Relaxed structures from a DFT study of these cases:
- the reaction Hf* + CH3CN(g) → Hf(CH3CN)* at a top Hf atom (originally bonded to 4 O and 3 Cl) on chlorinated monoclinic HfO2(-111), with 9.2 Cl per nm²
- the reaction Hf(CH3CN)* + 4 Cl* → Hf vacancy + HfCl4(CH3CN)(g) at a top Hf atom (originally bonded to 4 O and 3 Cl) on chlorinated monoclinic HfO2(-111), with 9.2 Cl per nm²
- the reaction Hf* + 4 Cl* → Hf vacancy + HfCl4(g) at a top Hf atom (originally bonded to 4 O and 3 Cl) on chlorinated monoclinic HfO2(-111), with 9.2 Cl per nm²
- the reaction Hf* + 4 Cl* + CH3CN(g) → Hf vacancy + HfCl4(CH3CN)(g) at a top Hf atom (originally bonded to 4 O and 3 Cl) on chlorinated monoclinic HfO2(-111), with 9.2 Cl per nm²
- a top Hf atom (originally bonded to 4 O and 3 Cl) carrying 1 CH3CN on chlorinated monoclinic HfO2(-111), with 9.2 Cl per nm²

They can include metastable forms and reference structures, such as a clean host or a free molecule. Learned potentials proposed many of the starting structures, and made any amorphous part.

A slab (2 C, 24 Cl, 3 H, 36 Hf, 1 N and 60 O atoms), relaxed in r2SCAN+rVV10 with the first 42 atoms held:
126
Lattice="11.8704 0 0 -4.9449 11.0328 0 0 0 30" pbc="T T F"
Cl 4.511 2.11 6
Cl -1.092 5.788 6.001
Cl 5.171 9.465 6
Cl -0.351 2.509 6.469
Cl 5.913 6.187 6.468
Cl 0.31 9.863 6.469
Cl 7.944 3.608 6.684
Cl 2.34 7.286 6.684
Cl -3.265 10.963 6.684
Cl 7.888 0.628 6.99
Cl 2.283 4.305 6.99
Cl -3.322 7.982 6.99
O 10.39 0.469 8.192
Hf 9.594 2.335 8.177
O 4.785 4.146 8.191
Hf 3.989 6.012 8.177
O -0.821 7.824 8.192
Hf -1.616 9.69 8.177
Hf 3.752 2.41 8.281
Hf -1.853 6.087 8.281
Hf 4.413 9.765 8.281
O 4.139 0.48 8.472
O -1.466 4.158 8.473
O 4.799 7.835 8.473
Hf 6.124 0.074 8.667
Hf 0.519 3.752 8.666
Hf 6.784 7.429 8.666
O 1.78 2.051 8.759
O 8.045 5.729 8.76
O 2.44 9.406 8.759
Hf 0.452 0.42 8.874
Hf 6.717 4.098 8.874
Hf 1.112 7.775 8.874
O 5.896 2.092 9.122
O 0.29 5.77 9.121
O 6.556 9.447 9.121
O -0.585 2.196 9.509
O 5.681 5.873 9.509
O 0.076 9.551 9.509
O 8.383 2.891 9.671
O 2.777 6.569 9.671
O -2.828 10.246 9.671
O 3.764 2.923 10.385
O -1.843 6.604 10.372
O 4.421 10.274 10.392
O 6.634 0.187 10.747
O 1.014 3.864 10.741
O 7.277 7.55 10.751
O 0.227 0.293 10.981
O 6.491 3.966 10.992
O 0.891 7.649 10.986
Hf 5.446 2.036 11.285
Hf -0.165 5.705 11.27
Hf 6.104 9.388 11.275
O 4.202 0.411 11.435
O -1.422 4.085 11.44
O 4.855 7.765 11.457
Hf -0.278 2.314 11.62
Hf 0.394 9.668 11.629
Hf -2.671 10.851 11.648
Hf 8.523 3.476 11.663
Hf 5.978 6.01 11.667
Hf 2.924 7.162 11.678
O 9.668 1.685 11.828
O -1.532 9.051 11.837
O 4.066 5.369 11.854
Hf 8.427 0.052 11.984
Hf 2.825 3.737 11.968
Hf -2.778 7.418 11.955
O 1.757 1.829 12.28
O 8.005 5.508 12.282
O 2.423 9.171 12.305
O 7.238 1.894 12.523
O 1.631 5.589 12.481
O -3.959 9.284 12.481
O 4.5 2.84 12.886
O -1.124 6.495 12.863
O 5.157 10.179 12.89
O -0.12 2.912 13.633
O 0.552 10.274 13.642
O 8.837 3.577 13.745
O 6.092 6.563 13.737
O -2.329 10.977 13.729
O 3.252 7.262 13.772
O 2.391 3.693 14.126
O -3.216 7.373 14.105
O 3.046 11.008 14.162
Hf 1.553 1.695 14.4
Hf 7.791 5.368 14.389
O 0.826 7.432 14.427
Hf 2.218 9.01 14.428
O 0.224 0.081 14.458
O 6.472 3.727 14.516
Hf 2.107 5.714 14.528
Hf -3.442 9.401 14.5
Hf 7.734 2.009 14.565
O 9.719 1.599 14.8
O -1.479 8.993 14.815
O 4.082 5.314 14.945
Hf 4.499 3.383 14.999
Hf -1.126 7.048 14.956
Hf 5.182 10.703 14.964
O 3.457 1.654 15.147
Hf -1.375 3.444 15.117
O -2.177 5.309 15.119
Hf -0.683 10.821 15.13
O 4.134 8.962 15.205
Hf 4.897 7.099 15.382
Cl 0.329 5.089 16.178
Cl 6.773 8.849 16.176
Cl 5.998 1.472 16.265
Cl 0.322 2.154 16.591
Cl 6.786 5.807 16.621
Cl 0.96 9.552 16.607
Cl 2.618 6.926 16.708
Cl 8.642 3.186 16.84
Cl -2.587 10.632 16.816
Cl -1.737 7.339 17.298
Cl 4.577 11.017 17.33
Cl 3.895 3.669 17.356
N 4.968 7.625 17.732
C 4.984 8.094 18.779
H 5.359 9.744 19.951
C 5.021 8.714 20.076
H 4.024 8.715 20.517
H 5.712 8.175 20.725

A slab (2 C, 24 Cl, 3 H, 36 Hf, 1 N and 60 O atoms), relaxed in r2SCAN+rVV10 with the first 42 atoms held:
126
Lattice="11.8704 0 0 -4.9449 11.0328 0 0 0 30" pbc="T T F"
Cl 4.511 2.11 6
Cl -1.092 5.788 6.001
Cl 5.171 9.465 6
Cl -0.351 2.509 6.469
Cl 5.913 6.187 6.468
Cl 0.31 9.863 6.469
Cl 7.944 3.608 6.684
Cl 2.34 7.286 6.684
Cl -3.265 10.963 6.684
Cl 7.888 0.628 6.99
Cl 2.283 4.305 6.99
Cl -3.322 7.982 6.99
O 10.39 0.469 8.192
Hf 9.594 2.335 8.177
O 4.785 4.146 8.191
Hf 3.989 6.012 8.177
O -0.821 7.824 8.192
Hf -1.616 9.69 8.177
Hf 3.752 2.41 8.281
Hf -1.853 6.087 8.281
Hf 4.413 9.765 8.281
O 4.139 0.48 8.472
O -1.466 4.158 8.473
O 4.799 7.835 8.473
Hf 6.124 0.074 8.667
Hf 0.519 3.752 8.666
Hf 6.784 7.429 8.666
O 1.78 2.051 8.759
O 8.045 5.729 8.76
O 2.44 9.406 8.759
Hf 0.452 0.42 8.874
Hf 6.717 4.098 8.874
Hf 1.112 7.775 8.874
O 5.896 2.092 9.122
O 0.29 5.77 9.121
O 6.556 9.447 9.121
O -0.585 2.196 9.509
O 5.681 5.873 9.509
O 0.076 9.551 9.509
O 8.383 2.891 9.671
O 2.777 6.569 9.671
O -2.828 10.246 9.671
O 3.762 2.922 10.353
O -1.875 6.582 10.417
O 4.447 10.287 10.386
O 6.618 0.185 10.729
O 0.99 3.86 10.726
O 7.289 7.542 10.763
O 0.235 0.278 10.995
O 6.496 3.986 10.963
O 0.883 7.645 10.997
Hf 5.467 2.006 11.231
Hf -0.184 5.7 11.263
Hf 6.105 9.382 11.282
O 4.852 7.763 11.414
O 4.211 0.407 11.501
O -1.412 4.086 11.54
Hf -0.275 2.296 11.636
Hf 5.97 5.973 11.564
Hf 0.401 9.647 11.649
Hf 8.509 3.467 11.726
Hf 2.913 7.195 11.718
Hf -2.675 10.816 11.686
O 4.055 5.379 11.839
O -1.554 9.035 11.811
Hf 8.385 0.1 11.944
O 9.676 1.691 11.854
Hf 2.787 3.771 11.907
Hf -2.8 7.436 12.023
O 1.779 1.825 12.279
O 2.472 9.21 12.264
O 7.224 1.966 12.437
O 7.948 5.495 12.392
O 1.574 5.567 12.472
O -3.959 9.269 12.564
O 4.514 2.901 12.78
O -1.086 6.56 12.912
O 5.168 10.19 12.895
O 0.498 9.996 13.643
O -0.183 2.71 13.673
O 3.033 7.238 13.763
O -2.311 10.958 13.8
O 8.852 3.516 13.891
O 8.035 0.09 14.02
O 2.535 3.721 14.03
Cl 5.783 6.729 14.001
O -3.225 7.332 14.185
Hf 1.537 1.667 14.405
Hf 7.838 5.344 14.522
Hf 1.93 5.688 14.544
Hf 2.254 9.023 14.475
O 0.249 0.088 14.579
O 5.636 1.385 14.722
Hf 7.596 1.981 14.731
Hf 4.539 3.134 14.739
O 6.457 3.855 14.654
Hf -3.439 9.369 14.681
Hf 5.093 10.685 14.855
O 0.12 5.056 15.048
Hf -1.06 6.904 14.952
O 0.927 7.455 15.033
O -1.471 8.905 14.975
Hf -0.633 10.875 15.127
Hf -1.272 3.484 15.21
O 9.651 1.583 15.388
O 3.321 1.698 15.438
O -2.269 5.268 15.428
O 3.865 9.298 15.534
Cl 3.712 5.123 16.272
Cl 6.554 8.95 16.274
Cl 0.647 2.485 16.606
Cl 1.072 9.986 16.679
Cl -2.544 10.507 16.927
Cl 7.206 5.842 16.989
Cl 7.203 2.22 17.103
Cl -1.308 7.179 17.537
Cl 10.036 3.73 17.94
Hf 8.964 5.697 18.889
H -4.435 10.735 18.855
N 8.062 7.714 19.308
C 7.609 8.761 19.438
H 5.948 9.99 19.498
C 7.03 10.062 19.613
Cl 7.289 4.634 20.111
H -4.601 10.44 20.608
Cl -1.457 5.983 20.693

A slab (2 C, 24 Cl, 3 H, 36 Hf, 1 N and 60 O atoms), relaxed in r2SCAN+rVV10 with the first 42 atoms held:
126
Lattice="11.8704 0 0 -4.9449 11.0328 0 0 0 30" pbc="T T F"
Cl 4.511 2.11 6
Cl -1.092 5.788 6.001
Cl 5.171 9.465 6
Cl -0.351 2.509 6.469
Cl 5.913 6.187 6.468
Cl 0.31 9.863 6.469
Cl 7.944 3.608 6.684
Cl 2.34 7.286 6.684
Cl -3.265 10.963 6.684
Cl 7.888 0.628 6.99
Cl 2.283 4.305 6.99
Cl -3.322 7.982 6.99
O 10.39 0.469 8.192
Hf 9.594 2.335 8.177
O 4.785 4.146 8.191
Hf 3.989 6.012 8.177
O -0.821 7.824 8.192
Hf -1.616 9.69 8.177
Hf 3.752 2.41 8.281
Hf -1.853 6.087 8.281
Hf 4.413 9.765 8.281
O 4.139 0.48 8.472
O -1.466 4.158 8.473
O 4.799 7.835 8.473
Hf 6.124 0.074 8.667
Hf 0.519 3.752 8.666
Hf 6.784 7.429 8.666
O 1.78 2.051 8.759
O 8.045 5.729 8.76
O 2.44 9.406 8.759
Hf 0.452 0.42 8.874
Hf 6.717 4.098 8.874
Hf 1.112 7.775 8.874
O 5.896 2.092 9.122
O 0.29 5.77 9.121
O 6.556 9.447 9.121
O -0.585 2.196 9.509
O 5.681 5.873 9.509
O 0.076 9.551 9.509
O 8.383 2.891 9.671
O 2.777 6.569 9.671
O -2.828 10.246 9.671
O 3.767 2.914 10.353
O -1.871 6.595 10.417
O 4.449 10.29 10.415
O 6.628 0.184 10.733
O 0.997 3.867 10.729
O 7.283 7.553 10.765
O 0.229 0.269 10.996
O 6.491 3.97 10.969
O 0.887 7.652 10.993
Hf 5.474 1.999 11.227
Hf -0.198 5.713 11.287
Hf 6.101 9.373 11.31
O 4.845 7.764 11.405
O 4.21 0.402 11.486
O -1.424 4.083 11.495
Hf -0.273 2.29 11.601
Hf 5.99 5.968 11.56
Hf 0.388 9.651 11.641
Hf 8.506 3.491 11.733
Hf 2.92 7.189 11.706
Hf -2.675 10.814 11.678
O 4.052 5.371 11.828
O -1.552 9.039 11.833
O 9.681 1.69 11.882
Hf 2.787 3.771 11.901
Hf 8.407 0.088 11.98
Hf -2.789 7.402 12.05
O 1.779 1.816 12.272
O 2.445 9.213 12.276
O 7.943 5.517 12.373
O 7.232 1.936 12.461
O 1.594 5.601 12.473
O -3.953 9.273 12.574
O 4.496 2.853 12.784
O -1.101 6.536 12.923
O 5.157 10.145 12.967
O -0.116 2.806 13.588
O 0.499 10.035 13.664
O 8.837 3.584 13.845
O 3.066 7.299 13.781
O -2.315 11.005 13.798
Cl 5.754 6.669 13.942
O 2.525 3.741 14.019
O 8.042 0.023 14.103
O -3.203 7.321 14.224
Hf 1.528 1.713 14.403
Hf 2.194 9.038 14.429
Hf 1.938 5.727 14.533
O 0.223 0.141 14.591
O 6.454 3.816 14.576
Hf 7.812 5.365 14.633
Hf 7.608 2.004 14.678
Hf 4.542 3.148 14.731
Hf -3.429 9.377 14.651
O 5.646 1.394 14.858
O 0.129 5.119 14.999
O 0.918 7.519 14.977
O -1.468 8.949 14.963
Hf 5.138 10.737 14.959
O 9.713 1.647 15.135
Hf -1.258 3.54 15.05
Hf -1.083 6.928 15.098
Hf -0.691 10.911 15.135
O 3.285 1.733 15.457
O -2.266 5.229 15.514
O 3.693 9.331 15.848
Cl 6.522 8.745 16.004
Cl 3.743 5.092 16.223
Cl 0.476 2.612 16.614
Cl 1.008 10.033 16.785
Cl 7.037 5.75 16.893
Cl -2.66 10.528 16.889
Cl 7.582 2.349 17.062
Cl -1.161 7.174 17.499
Cl 10.181 0.125 17.618
Hf 3.493 9.374 17.87
Cl 2.462 7.296 18.219
H 8.259 7.765 18.785
N 5.223 8.426 18.858
C 6.247 8.019 19.187
C 7.543 7.563 19.589
Cl 2.603 10.563 19.678
H 7.523 6.487 19.762
H 7.847 8.09 20.495

A slab (2 C, 24 Cl, 3 H, 36 Hf, 1 N and 60 O atoms), relaxed in r2SCAN+rVV10 with the first 42 atoms held:
126
Lattice="11.8704 0 0 -4.9449 11.0328 0 0 0 30" pbc="T T F"
Cl 4.511 2.11 6
Cl -1.092 5.788 6.001
Cl 5.171 9.465 6
Cl -0.351 2.509 6.469
Cl 5.913 6.187 6.468
Cl 0.31 9.863 6.469
Cl 7.944 3.608 6.684
Cl 2.34 7.286 6.684
Cl -3.265 10.963 6.684
Cl 7.888 0.628 6.99
Cl 2.283 4.305 6.99
Cl -3.322 7.982 6.99
O 10.39 0.469 8.192
Hf 9.594 2.335 8.177
O 4.785 4.146 8.191
Hf 3.989 6.012 8.177
O -0.821 7.824 8.192
Hf -1.616 9.69 8.177
Hf 3.752 2.41 8.281
Hf -1.853 6.087 8.281
Hf 4.413 9.765 8.281
O 4.139 0.48 8.472
O -1.466 4.158 8.473
O 4.799 7.835 8.473
Hf 6.124 0.074 8.667
Hf 0.519 3.752 8.666
Hf 6.784 7.429 8.666
O 1.78 2.051 8.759
O 8.045 5.729 8.76
O 2.44 9.406 8.759
Hf 0.452 0.42 8.874
Hf 6.717 4.098 8.874
Hf 1.112 7.775 8.874
O 5.896 2.092 9.122
O 0.29 5.77 9.121
O 6.556 9.447 9.121
O -0.585 2.196 9.509
O 5.681 5.873 9.509
O 0.076 9.551 9.509
O 8.383 2.891 9.671
O 2.777 6.569 9.671
O -2.828 10.246 9.671
O 3.768 2.911 10.392
O -1.865 6.594 10.398
O 4.446 10.276 10.412
O 1.008 3.854 10.737
O 6.63 0.203 10.753
O 7.282 7.548 10.757
O 0.233 0.283 10.999
O 6.497 3.967 10.97
O 0.881 7.647 10.992
Hf 5.436 2.028 11.293
Hf -0.184 5.702 11.271
Hf 6.113 9.373 11.296
O 4.852 7.758 11.421
O 4.203 0.408 11.494
O -1.419 4.083 11.479
Hf 5.965 5.969 11.543
Hf -0.264 2.309 11.628
Hf 0.398 9.663 11.631
Hf 8.533 3.45 11.669
Hf 2.911 7.184 11.703
Hf -2.681 10.829 11.686
O 9.678 1.674 11.826
O 4.052 5.377 11.819
O -1.548 9.05 11.812
Hf 8.408 0.064 11.983
Hf 2.831 3.748 11.989
Hf -2.766 7.444 12.006
O 1.767 1.829 12.312
O 7.961 5.505 12.32
O 2.439 9.207 12.257
O 7.257 1.943 12.51
O 1.587 5.571 12.459
O -3.962 9.28 12.548
O 4.533 2.875 12.885
O -1.105 6.534 12.907
O 5.15 10.112 12.955
O -0.17 2.785 13.643
O 0.485 10.041 13.646
O 8.878 3.592 13.773
O 3.017 7.285 13.755
O -2.346 10.978 13.783
Cl 5.746 6.616 13.982
O 2.532 3.767 14.12
O -3.226 7.333 14.147
O 3.061 10.998 14.111
Hf 1.478 1.689 14.419
Hf 7.859 5.326 14.377
Hf 2.173 9.02 14.428
Hf 1.848 5.721 14.514
O 0.205 0.076 14.625
Hf 7.617 1.999 14.625
O 6.495 3.862 14.674
Hf -3.437 9.368 14.656
O 5.711 1.404 14.933
O 9.715 1.54 14.95
Hf 5.124 10.65 14.944
Hf 4.544 3.196 15.038
O 0.871 7.513 14.98
O -1.477 8.948 14.951
O 0.041 5.093 15.066
Hf -1.125 6.941 15.069
Hf -0.686 10.924 15.121
Hf -1.367 3.527 15.153
O 3.261 1.689 15.364
O 9.486 5.311 15.482
O 3.706 9.203 15.832
Cl 6.621 8.621 16.104
Cl 3.61 5.473 16.218
Cl 0.432 2.555 16.65
Cl 1.04 10.017 16.738
Cl 8.439 3.028 16.858
Cl -2.627 10.544 16.872
Cl 5.054 2.988 17.424
Cl -1.246 7.176 17.483
Cl 10.087 0.097 17.575
Hf 3.573 9.255 17.872
N 2.183 7.518 18.173
C 1.698 6.554 18.57
H 0.174 5.165 18.655
H 1.84 4.507 18.759
Cl 5.098 7.864 18.925
C 1.173 5.318 19.064
Cl 2.56 10.379 19.655
H 1.12 5.358 20.153

A molecule (2 C, 4 Cl, 3 H, 1 Hf and 1 N atoms), relaxed in r2SCAN+rVV10:
11
pbc="F F F"
Hf 1.102 -0.157 2.02
Cl 2.215 -0.313 4.062
Cl 2.449 -1.625 0.797
Cl 1.379 2.136 1.667
Cl -0.991 -0.916 2.727
N -0.022 0 -0.041
C -0.571 0.08 -1.045
C -1.259 0.18 -2.305
H -1.246 1.214 -2.649
H -2.292 -0.147 -2.187
H -0.765 -0.451 -3.045
